Relaxed structures from a DFT study of one Sn atom on free-standing monolayer h-BN with a six-atom hole (one ring)

They can include metastable forms and reference structures, such as a clean host or a free molecule. Learned potentials proposed many of the starting structures, and made any amorphous part.

A slab (33 B, 33 N and 1 Sn atoms), relaxed in r2SCAN+rVV10:
67
Lattice="14.9964 0 0 -7.4982 12.9873 0 0 0 14" pbc="T T F"
N 7.495 7.22 6.833
B 6.229 7.914 6.823
B 8.761 7.914 6.822
N 6.215 9.386 6.781
N 8.775 9.385 6.781
B 7.495 9.765 6.772
N -0.003 2.978 6.868
B -1.237 3.68 6.917
B 1.23 3.68 6.917
N -1.255 5.114 6.896
N 1.249 5.114 6.896
N 3.74 5.082 6.934
N 6.242 5.065 6.936
N 8.748 5.065 6.936
N 11.249 5.082 6.934
B -2.504 5.825 6.909
B -0.003 5.836 6.887
B 2.498 5.825 6.909
B 4.991 5.789 6.91
B 7.495 5.772 6.901
B 9.999 5.789 6.91
N 4.987 7.23 6.864
N 10.003 7.23 6.863
N -2.503 7.26 6.899
N -0.003 7.27 6.898
N 2.497 7.26 6.9
B -3.747 7.985 6.881
B -1.254 7.991 6.911
B 1.247 7.991 6.912
B 3.741 7.985 6.882
N -3.751 9.413 6.889
N -1.254 9.426 6.944
N 1.247 9.426 6.945
N 3.745 9.413 6.89
B -2.51 10.148 6.948
B 2.503 10.148 6.949
B -4.974 10.209 6.852
B 4.968 10.209 6.853
N -5.067 11.58 6.888
N 5.061 11.58 6.889
N 2.474 2.933 7.015
N 4.98 2.91 7.035
N 7.495 2.907 7.029
N 10.01 2.91 7.035
N 12.516 2.933 7.015
B 3.743 3.643 6.994
B 6.241 3.621 7.001
B 8.749 3.621 7.001
B 11.247 3.643 6.994
B -0.003 10.146 6.974
N -2.528 11.585 7.008
N -0.003 11.587 7.026
N 2.521 11.585 7.009
B -3.852 12.253 6.998
B -1.274 12.292 7.041
B 1.267 12.292 7.041
B 3.846 12.253 6.999
N 3.679 0.755 7.09
N 6.227 0.754 7.067
N 8.763 0.754 7.067
N 11.311 0.755 7.091
B 2.497 1.517 7.11
B 4.964 1.462 7.068
B 7.495 1.46 7.059
B 10.025 1.462 7.068
B 12.493 1.517 7.11
Sn -0.003 0.953 7.228

A slab (33 B, 33 N and 1 Sn atoms), relaxed in r2SCAN+rVV10:
67
Lattice="14.9964 0 0 -7.4982 12.9873 0 0 0 14" pbc="T T F"
N 11.198 0.715 6.782
B 9.931 1.463 6.822
B 12.167 1.633 6.776
N 9.962 2.906 6.835
N 12.478 2.932 6.785
B 11.196 3.655 6.825
N -4.96 11.521 6.827
N 6.233 0.724 6.919
N 8.717 0.729 6.86
B 7.471 1.453 6.904
N -0.041 2.834 6.895
N 7.469 2.898 6.936
B -1.183 3.601 6.86
B 8.708 3.63 6.903
N -1.26 5.057 6.902
N 8.722 5.069 6.939
N 11.225 5.073 6.866
B -2.495 5.775 6.887
B 9.975 5.79 6.91
N -2.5 7.215 6.901
N 9.987 7.227 6.927
B -3.744 7.932 6.898
B -1.243 7.931 6.917
N -3.735 9.369 6.871
N -1.242 9.375 6.894
B -4.968 10.102 6.886
B -2.484 10.092 6.866
B 0.008 10.097 6.913
N -2.483 11.537 6.867
N 0 11.545 6.894
N 2.488 11.549 6.895
N 5.023 11.605 6.89
B -3.735 12.238 6.883
B 3.789 12.21 6.855
B -1.243 12.263 6.892
B 1.249 12.259 6.881
N 3.739 0.701 6.992
B 4.988 1.445 6.98
N 4.972 2.883 7.034
B 1.149 3.55 7.009
B 6.218 3.619 7.005
N 1.233 5.03 7.027
N 6.227 5.062 7.039
B -0.003 5.765 6.965
B 7.472 5.792 7.008
N 0 7.214 6.962
N 2.497 7.216 7.046
N 7.487 7.239 7.038
B 1.249 7.937 6.992
B 8.741 7.944 6.985
N 1.25 9.38 6.959
N 3.758 9.404 7.025
N 8.76 9.398 6.996
B 2.504 10.107 6.961
B 4.998 10.216 7.007
B 2.525 1.428 7.102
N 2.456 2.833 7.096
B 3.711 3.593 7.075
N 3.729 5.041 7.082
B 2.472 5.763 7.059
B 4.974 5.786 7.073
N 4.997 7.237 7.083
B 3.743 7.964 7.059
B 6.241 7.976 7.077
N 6.272 9.443 7.097
B 7.523 10.086 7.104
Sn -6.708 12.531 7.224

A slab (33 B, 33 N and 1 Sn atoms), relaxed in r2SCAN+rVV10:
67
Lattice="14.9964 0 0 -7.4982 12.9873 0 0 0 14" pbc="T T F"
Sn -0.001 0.924 6.779
N 3.681 0.726 6.917
N 6.229 0.725 6.939
N 8.765 0.724 6.939
N 11.313 0.725 6.916
B 4.967 1.433 6.938
B 7.497 1.431 6.945
B 10.027 1.432 6.934
B 2.499 1.487 6.898
B 12.495 1.487 6.892
N 2.476 2.904 6.99
N 4.982 2.88 6.969
N 7.497 2.877 6.968
N 10.012 2.88 6.957
N 12.518 2.904 6.977
B 3.745 3.614 7.009
B 6.243 3.591 6.996
B 8.751 3.591 6.988
B 11.249 3.614 6.992
N 8.75 5.035 7.044
N 11.251 5.052 7.041
N -1.252 9.396 7.038
N 1.249 9.396 7.049
B -2.508 10.118 7.037
B -0.001 10.117 7.019
N -2.526 11.556 6.987
N -0.001 11.557 6.975
N 2.524 11.556 6.999
B -3.85 12.223 7.002
B 3.848 12.223 7.013
B -1.272 12.262 6.961
B 1.269 12.262 6.965
N -0.002 2.949 7.129
B -1.235 3.651 7.073
B 1.232 3.651 7.081
N 6.243 5.035 7.057
N -1.253 5.085 7.085
N 1.25 5.085 7.095
N 3.742 5.052 7.063
B 7.497 5.742 7.084
B -2.502 5.795 7.065
B -0.001 5.806 7.096
B 2.5 5.795 7.084
B 4.993 5.759 7.085
B 10.001 5.759 7.064
N -2.501 7.231 7.072
N -0.001 7.24 7.082
N 2.499 7.231 7.093
N 4.989 7.2 7.134
N 10.005 7.2 7.107
B -3.745 7.955 7.09
B -1.252 7.961 7.065
B 1.249 7.962 7.077
B 3.743 7.955 7.117
N -3.75 9.383 7.088
N 3.747 9.384 7.115
B 2.505 10.118 7.055
B -4.972 10.178 7.132
N -5.066 11.55 7.108
N 5.063 11.55 7.127
N 7.497 7.19 7.151
B 6.231 7.884 7.173
B 8.763 7.884 7.155
N 6.217 9.355 7.222
N 8.777 9.355 7.2
B 7.497 9.736 7.22
B 4.97 10.179 7.157

A slab (33 B and 33 N atoms), relaxed in r2SCAN+rVV10:
66
Lattice="14.9964 0 0 -7.4982 12.9873 0 0 0 14" pbc="T T F"
N 3.762 0.727 6.981
N 6.252 0.747 6.962
N 8.738 0.747 6.962
N 11.227 0.727 6.982
B 5.03 1.474 6.973
B 7.495 1.47 6.962
B 9.96 1.474 6.973
B 2.783 1.639 7.001
B 12.206 1.639 7.001
N -0.003 2.869 7.034
N 2.483 2.943 7.017
N 4.999 2.918 6.981
N 7.495 2.916 6.968
N 9.991 2.918 6.981
N 12.507 2.943 7.017
B -1.157 3.624 7.032
B 1.15 3.624 7.032
B 6.251 3.641 6.981
B 8.739 3.641 6.981
B 3.763 3.668 7.005
B 11.227 3.668 7.004
N -1.249 5.085 7.037
N 1.242 5.085 7.037
N 3.745 5.089 7.016
N 6.245 5.081 6.998
N 8.745 5.081 6.998
N 11.245 5.089 7.016
B -2.484 5.807 7.029
B -0.003 5.809 7.038
B 2.478 5.807 7.029
B 4.992 5.804 7.013
B 7.495 5.796 7.005
B 9.997 5.804 7.012
N -2.5 7.247 7.028
N 2.493 7.247 7.029
N 4.988 7.242 7.023
N 7.495 7.242 7.021
N 10.002 7.242 7.022
N -0.003 7.251 7.033
B 6.228 7.937 7.025
B 8.762 7.937 7.024
B -3.74 7.981 7.023
B -1.248 7.97 7.024
B 1.241 7.97 7.024
B 3.733 7.981 7.024
N -3.746 9.412 7.016
N -1.249 9.407 7.007
N 1.242 9.407 7.007
N 3.74 9.412 7.017
N 6.215 9.408 7.028
N 8.775 9.408 7.027
B 7.495 9.8 7.027
B -2.497 10.128 7.002
B -0.003 10.126 6.996
B 2.491 10.129 7.003
B -4.966 10.222 7.016
B 4.959 10.222 7.017
N -5.043 11.598 7.006
N -2.501 11.568 6.985
N -0.003 11.571 6.976
N 2.495 11.568 6.985
N 5.037 11.598 7.008
B -3.813 12.22 6.99
B 3.806 12.22 6.991
B -1.259 12.278 6.972
B 1.252 12.278 6.973
